Relaxed surfaces of Sb4InI3Cd6 (R3)

Miller indices refer to the conventional cell with roughly a = 12.4 Å, c = 11.5 Å. A slab's termination, or an adsorbate's site, needn't be the most stable one. Unless it was free, the lattice is the bulk crystal's, which may come from another functional.

A (11-20) slab (12 Cd, 6 I, 2 In and 8 Sb atoms), relaxed in r2SCAN+rVV10 with the first 12 atoms held:
28
Lattice="8.1318 0 0 -2.7502 10.1156 0 0 0 25.9555" pbc="T T F"
Cd 1.144 0.487 10.619
Sb 2.775 2.676 10.775
In 5.432 2.568 11.646
Sb 6.746 5.038 11.646
Cd 1.204 4.37 12.225
I 2.598 7.087 12.548
I -1.475 9.254 13.407
Cd 5.45 6.437 13.609
Sb 5.283 1.342 14.157
Cd 1.328 9.042 14.592
I 1.28 3.462 15.2
Cd 7.71 0.909 15.322
I 0.047 4.512 7.123
Sb 4.042 6.508 7.394
Cd 7.248 2.322 8.357
Cd 2.853 4.474 8.719
I -0.128 8.518 9.134
Cd 6.058 6.154 9.209
Cd 2.8 8.062 9.271
Sb 6.568 0.453 10.116
Cd 4.275 3.017 16.077
Sb 5.221 5.643 16.237
Cd -0.197 5.763 16.366
Sb 1.411 7.816 17.085
In 4.214 8.034 17.236
Cd -0.32 9.819 17.835
Sb 7.928 0.337 18.051
I 3.836 2.108 18.7

A (11-20) slab (24 Cd, 12 I, 4 In and 16 Sb atoms), relaxed in r2SCAN+rVV10 with the first 20 atoms held:
56
Lattice="10.4828 0 0 4.2667 15.6939 0 0 0 26.8145" pbc="T T F"
Cd 2.303 6.615 11.478
Cd 4.437 14.462 11.478
Sb 3.988 4.467 11.634
Sb 6.121 12.314 11.634
Sb 5.225 0.016 12.505
In 3.186 1.932 12.505
Sb 7.358 7.863 12.505
In 5.319 9.779 12.505
Cd 6.034 5.538 13.084
Cd 8.167 13.385 13.084
I 8.29 3.481 13.407
I 10.424 11.328 13.407
I 11.45 6.842 14.266
I 13.583 14.689 14.266
Cd 6.915 0.899 14.468
Cd 9.049 8.746 14.468
Sb 2.043 2.397 15.015
Sb 4.176 10.244 15.015
Cd 10.51 4.193 15.45
Cd 12.644 12.04 15.45
I 3.159 3.389 7.321
I 6.473 6.616 8.027
Sb 9.412 10.141 8.217
Sb 7.429 2.283 8.312
I 8.433 14.668 8.284
Cd 2.466 1.189 8.841
Cd 4.585 8.059 9.239
Cd 5.42 3.827 9.321
Cd 7.863 11.936 9.545
Cd 11.38 10.874 9.944
Cd 6.428 0.399 10.004
Cd 8.623 8.256 10.039
I 12.491 13.583 10.05
I 10.369 5.784 10.06
Cd 9.21 2.997 10.233
Sb 0.859 1.362 11.017
Sb 2.969 9.244 10.988
I 5.098 5.806 16.095
I 7.222 13.546 16.064
Cd 2.998 8.155 16.338
Cd 1.022 0.244 16.393
Cd 4.276 2.978 16.406
Cd 6.03 10.77 16.952
Sb 8.367 9.227 17.115
Sb 6.246 1.252 17.182
Cd 7.702 6.598 17.21
Cd 9.767 14.315 17.185
Sb 9.155 4.4 17.881
Sb 11.458 12.345 17.965
In 8.78 1.621 18.206
In 10.882 9.623 18.22
Cd 11.245 5.943 18.6
Cd 13.837 13.438 18.786
Sb 0.381 0.122 19.104
Sb 2.444 7.975 19.077
I 5.241 11.395 19.604

A (10-11) slab (12 Cd, 6 I, 2 In and 8 Sb atoms), relaxed in r2SCAN+rVV10 with the first 12 atoms held:
28
Lattice="8.1318 0 0 -1.3751 8.0147 0 0 0 29.3611" pbc="T T F"
I -0.095 2.62 11.675
Cd 2.898 1.844 11.902
I 1.223 6.964 12.814
Cd 4.075 5.732 12.979
Sb 3.864 3.233 14.051
Cd 6.526 2.665 14.324
I 5.282 7.665 15.037
Cd -0.047 6.613 15.62
Sb 0.025 3.925 16.121
In 2.682 3.181 16.586
Sb 2.533 0.46 17.22
Cd 3.585 7.297 17.619
I -0.126 1.344 7.363
Sb 1.095 5.439 7.785
Cd 2.341 0.122 8.266
In 3.392 4.888 9.192
Sb 3.89 2.119 9.361
Cd 6.368 0.967 9.649
Cd -0.385 5.266 10.079
Sb 5.28 6.398 10.613
Cd 6.588 4.098 18.325
Sb 3.933 4.736 18.592
I 6.857 1.034 19.373
Cd 1.848 0.221 19.875
Cd 2.308 3.773 20.597
I -0.187 5.36 20.694
Cd 4.664 1.467 20.981
Sb 2.336 1.575 22.272

A (21-34) slab (30 Cd, 15 I, 5 In and 20 Sb atoms), relaxed in r2SCAN+rVV10 with the first 14 atoms held:
70
Lattice="8.1318 0 0 -2.7502 26.8475 0 0 0 24.2845" pbc="T T F"
Cd -0.171 14.534 11.875
Cd 5.45 6.366 11.969
Cd 2.898 10.628 12.145
Sb 2.533 19.269 12.141
Sb 0.025 22.903 12.103
I 2.598 7.593 12.171
I -0.095 11.436 12.155
Cd 4.96 18.026 12.178
I 5.282 26.797 12.159
Sb 5.239 3.663 12.264
Sb 5.371 15.322 12.276
In 2.682 22.056 12.33
Cd -0.231 3.04 12.359
Cd -0.047 25.62 12.409
Sb 2.392 7.469 6.969
Sb -2.484 26.809 7.03
Sb 4.412 3.584 7.157
Sb 5.081 14.931 7.183
Cd 6.592 1.944 7.283
I -0.218 22.366 7.331
I -0.056 11.403 7.613
I 2.69 19.104 7.647
Cd 2.214 1.786 7.696
In 4.647 6.346 8.081
Cd 2.566 9.941 8.121
Cd -0.545 14.371 8.097
Cd 5.125 17.457 8.104
Cd 2.309 21.908 8.393
Cd 1.115 6.705 9.292
Cd 4.444 25.892 9.364
Sb 6.623 7.474 9.746
Cd 6.357 10.23 9.712
I 1.078 3.761 9.826
Sb 3.974 11.545 9.81
In 4.209 14.352 9.835
Sb 1.469 15.13 9.773
I 1.319 26.71 9.818
Cd 4.353 2.878 9.851
I -1.445 19.113 9.897
Cd -1.535 22.29 9.916
Sb 4 23.182 10.043
Cd 1.353 17.818 10.13
Cd -1.547 22.203 14.221
Cd 4.094 13.971 14.286
Sb 4.008 0.152 14.391
Sb 1.431 3.852 14.366
I 1.363 15.382 14.449
I 6.608 7.544 14.477
I -1.468 19.101 14.523
Sb 3.929 11.28 14.606
Cd 1.717 18.601 14.678
Sb 3.983 22.925 14.66
Cd 3.607 25.647 14.673
In 4.065 2.964 14.775
Cd 1.433 6.556 14.933
Cd 6.569 10.5 14.964
Cd 7.57 3.391 16.129
Cd -0.165 13.633 16.085
Cd -0.341 25.644 16.086
Cd 4.613 18.095 16.337
In 2.143 10.119 16.367
Cd 2.636 21.335 16.4
Cd 4.54 6.149 16.659
I 5.538 15.351 16.66
I -0.139 22.865 16.833
I 5.29 26.734 16.823
Sb 5.148 3.534 17.29
Sb 2.285 7.568 17.345
Sb -0.237 11.236 17.284
Sb 2.211 18.823 17.382

A (10-10) slab (18 Cd, 9 I, 3 In and 12 Sb atoms), relaxed in r2SCAN+rVV10 with the first 16 atoms held:
42
Lattice="11.4581 0 0 0 12.4345 0 0 0 24.8112" pbc="T T F"
Sb 11.305 11.564 10.442
I 7.477 1.761 10.78
Cd 4.424 1.963 11.037
Sb 3.666 4.577 11.201
Cd 0.967 4.298 11.542
Cd 8.243 6.796 11.849
I 11.296 7.12 11.804
Cd 4.424 9.893 12.039
I 7.477 9.771 12.342
In 0.999 0 12.838
Sb 3.796 0 12.838
Sb 11.305 2.511 13.282
Cd 8.606 2.946 13.353
Cd 4.787 5.19 13.619
Sb 7.486 5.346 14.032
I 3.657 7.979 14.369
Sb 7.754 11.222 7.278
I 11.338 7.791 7.355
Cd 8.661 8.701 7.766
I 3.83 1.051 8.162
Cd 5.377 10.515 8.308
I 11.414 3.569 8.594
Cd 1.137 0.898 8.912
Sb 7.653 6.438 9.114
Cd 8.712 3.965 9.453
Sb 3.634 8.871 9.586
In 4.961 6.479 9.734
Cd 0.863 9.116 9.698
Cd 8.584 11.325 9.914
Sb 11.264 10.681 14.657
Cd 0.632 8.058 14.861
I 7.452 0.88 15.151
Cd 0.64 4.208 15.28
Cd 4.388 0.594 15.507
Cd 8.656 10.637 15.59
I 3.611 3.598 15.723
In 8.85 6.823 16.034
Cd 1.645 11.244 16.562
Cd 5.129 9.766 16.78
Sb 0.003 6.294 16.876
Sb 7.636 8.89 17.422
Sb 3.83 11.896 17.948

A (14-50) slab (30 Cd, 15 I, 5 In and 20 Sb atoms), relaxed in r2SCAN+rVV10 with the first 28 atoms held:
70
Lattice="11.4581 0 0 -3.8194 18.994 0 0 0 26.4138" pbc="T T F"
Cd 8.243 4.137 11.708
Cd 8.606 12.028 11.799
Sb 3.666 17.753 11.89
I 3.657 1.369 12.001
I -0.162 4.074 12.029
In 4.818 6.784 12.013
Sb 7.616 6.784 12.013
Sb 3.666 9.333 11.974
Cd 0.967 9.773 11.962
I 7.477 14.908 12.008
Cd 0.604 1.06 12.107
Sb -0.153 12.259 12.174
Cd 4.424 15.154 12.223
Cd 0.967 17.543 12.278
Cd 4.424 10.92 14.058
Cd 4.787 18.812 14.149
Sb 3.666 5.542 14.24
Sb -0.153 16.116 14.324
Cd -2.852 16.557 14.312
I 7.477 2.697 14.358
I -0.162 8.152 14.351
I 7.477 10.858 14.379
In 0.999 13.567 14.363
Sb 3.796 13.567 14.363
Sb 11.305 0.049 14.524
Cd 8.243 7.843 14.457
Cd 4.424 2.944 14.573
Cd 0.967 5.333 14.627
Sb 0.111 4.417 6.57
I 7.898 6.898 7.239
I 3.728 1.124 7.518
Cd 1.077 2.188 7.784
Cd 9.245 4.091 7.896
Cd 5.565 6.214 8.38
Cd 0.964 5.662 8.858
Sb 7.721 11.282 9.272
Sb 0.018 0.205 9.498
Sb 7.472 2.709 9.466
I -0.048 16.289 9.549
Cd 4.677 2.859 9.565
I 3.826 13.78 9.563
I -0.196 8.162 9.76
Sb 3.554 5.365 9.894
In 8.781 0.377 10.109
Cd 8.236 8.741 10.151
Cd -2.747 16.827 10.299
Cd 5.316 10.788 10.38
Cd 1.159 13.698 10.353
Cd 0.702 18.166 15.92
In 1.396 1.707 16.173
Cd 8.761 4.705 16.302
Cd 4.659 6.679 16.546
Sb -0.194 12.222 16.487
I 7.449 14.902 16.463
I 3.648 17.681 16.529
I 3.707 9.621 16.693
Sb -0.134 3.964 16.781
Sb 7.402 6.969 16.924
Cd 4.387 14.638 16.867
Sb 4.008 1.605 17.001
Cd 0.659 9.675 17.124
Cd 8.648 12.336 17.389
Cd 0.808 6.051 18.329
Cd 1.64 13.134 18.257
In 8.868 8.739 18.57
Cd 5.138 11.743 18.776
I 3.604 5.635 18.958
Sb 0.018 8.381 19.46
Sb 3.821 14.06 19.489
Sb 7.652 11.028 19.564

A (12-32) slab (24 Cd, 12 I, 4 In and 16 Sb atoms), relaxed in r2SCAN+rVV10 with the first 20 atoms held:
56
Lattice="10.4828 0 0 2.1334 14.7034 0 0 0 27.4153" pbc="T T F"
Cd 12.157 12.655 11.482
I 3.005 7.119 11.586
Cd 5.411 8.99 11.689
I 6.157 3.691 12.051
Sb 9.359 0.376 12.541
Cd 8.377 5.799 12.539
In 1.053 2.101 12.88
I 4.075 11.469 12.985
Cd 6.229 13.714 13.015
Cd 9.142 9.773 13.457
Sb 7.096 7.975 13.589
Sb 10.392 4.472 13.826
Cd 1.917 6.252 14.357
Sb 3.091 1.078 14.5
Cd 4.782 3.21 14.8
I 8.246 12.377 14.904
Cd 10.653 14.248 15.007
I 11.398 8.948 15.369
Sb 4.118 5.634 15.859
Cd 3.135 11.057 15.857
Sb 2.414 7.976 7.048
Sb 4.385 5.851 7.254
Cd 3.801 10.085 8.13
I 7.684 2.3 8.291
Cd 6.395 7.139 8.567
I 2.933 12.912 8.681
Sb 6.315 9.808 9.19
Cd 9.993 3.355 9.341
Cd 11.664 8.378 9.476
Cd 2.766 0.128 9.572
I 9.125 6.192 9.592
Cd 3.683 4.782 9.671
In 8.305 11.436 10.155
Sb 1.958 2.671 10.25
Sb 7.349 13.998 10.488
Cd 7.226 1.152 10.986
Sb 10.634 10.373 11.158
In 6.251 7.4 16.201
I 7.175 2.03 16.344
Cd 9.554 4.318 16.425
Cd 1.738 0.272 16.772
Sb 12.251 13.214 16.956
Sb 5.261 9.821 17.153
Sb 8.321 6.362 17.797
Cd 7.424 11.365 17.902
I 0.903 2.84 18.143
Cd 3.342 4.763 18.379
I 6.167 14.11 18.505
Cd 5.368 1.929 18.681
Cd 9.686 8.464 18.95
Cd 3.28 9.673 19.051
In 11.647 11.428 19.092
Cd 6.595 5.094 19.438
I 1.837 7.14 19.589
Sb 9.107 10.922 20.012
Sb 4.637 3.681 20.611

A (01-12) slab (18 Cd, 9 I, 3 In and 12 Sb atoms), relaxed in r2SCAN+rVV10 with the first 17 atoms held:
42
Lattice="8.1318 0 0 0 12.4345 0 0 0 29.0147" pbc="T T F"
I 3.973 11.532 11.709
In 5.432 6.217 12.248
Sb 2.775 7.088 12.356
Cd 4.273 1.919 12.829
I 1.28 2.664 13.142
Cd 2.703 9.489 13.664
I 8.032 10.673 13.876
Cd 1.204 5.638 14.05
Sb 6.746 6.217 14.718
Cd 7.901 1.027 15.225
Sb 5.239 1.64 15.372
Cd 6.335 8.759 15.647
Cd 5.45 4.255 16.118
Sb 3.908 9.924 16.08
I 2.598 5.315 16.767
In 4.057 0 17.306
Sb 1.4 0.871 17.414
Sb 3.827 1.087 6.768
In 5.788 11.927 7.891
I 2.359 8.912 8.009
Cd 5.303 9.25 8.29
Cd 2.185 11.961 8.335
Cd 3.905 2.863 8.831
I 1.308 4.444 8.89
Sb 7.954 0.047 9.626
Cd 1.176 7.194 10.112
Sb 6.617 7.754 10.239
Cd 7.756 2.638 10.49
Sb 5.297 3.692 11.037
Cd 6.954 10.355 11.074
Cd 3.127 8.024 17.89
I 8.118 8.764 18.175
Cd 1.823 3.262 18.825
I 6.889 4.113 18.89
Cd 6.258 6.898 19.197
Cd 7.999 11.958 19.263
Sb 5.279 12.31 19.859
Cd 4.576 2.553 20.424
Sb 3.888 7.236 20.453
Cd 3.698 10.144 20.681
Sb 2.811 4.586 21.132
I 1.149 10.891 21.661

A (11-23) slab (24 Cd, 12 I, 4 In and 16 Sb atoms), relaxed in r2SCAN+rVV10 with the first 22 atoms held:
56
Lattice="8.1318 0 0 -1.3751 19.3253 0 0 0 26.9948" pbc="T T F"
Cd 1.328 17.525 11.078
Cd 7.901 2.442 11.545
Sb 5.239 3.072 11.526
Cd 5.45 5.791 11.562
I 2.598 6.984 11.911
Cd 2.898 10 12.253
I -0.095 10.801 12.36
Cd -0.171 13.91 12.458
Sb 5.371 14.643 12.951
Cd 4.96 17.339 13.183
Sb 2.533 18.577 13.296
Sb 1.4 2.865 13.699
In 4.057 1.996 13.822
I 6.657 6.722 14.227
Cd 1.328 5.524 14.333
Cd 6.526 9.766 14.799
Sb 3.864 10.396 14.781
Cd 4.075 13.115 14.816
I 1.223 14.309 15.165
Cd 1.523 17.324 15.508
I 6.662 18.125 15.615
Cd 7.961 1.909 15.713
Sb 2.523 7.55 6.701
In 5.381 7.561 7.113
I -0.099 11.347 7.888
Sb 5.034 14.813 7.858
Cd 2.531 9.905 8.097
I 2.508 18.896 8.555
Cd -0.567 14.233 8.706
I 1.07 3.297 8.983
Cd 5.04 17.239 9.006
Cd 1.335 6.808 9.057
Sb 6.778 7.193 9.624
Cd 3.497 2.144 9.716
Cd 6.398 9.906 9.966
Sb 3.97 11.19 10.042
In 4.143 13.98 10.446
Sb 1.433 14.857 10.455
I 6.634 18.731 10.936
Sb 5.325 2.499 16.271
Sb 2.647 6.675 16.474
Cd 4.975 5.227 16.594
Sb 0.04 10.411 16.93
In 2.675 9.447 17.202
Cd 4.584 16.754 17.183
I 5.47 14.014 17.371
Cd 3.781 0.674 17.714
Cd 0.346 13.036 17.786
Cd 0.968 5.174 17.97
Sb 2.131 17.22 18.243
I 1.173 2.304 18.393
Cd 6.125 9.856 18.614
I 6.615 6.186 18.85
Cd 3.237 12.67 19.291
Sb 1.402 14.7 19.713
Sb 3.689 9.977 19.767
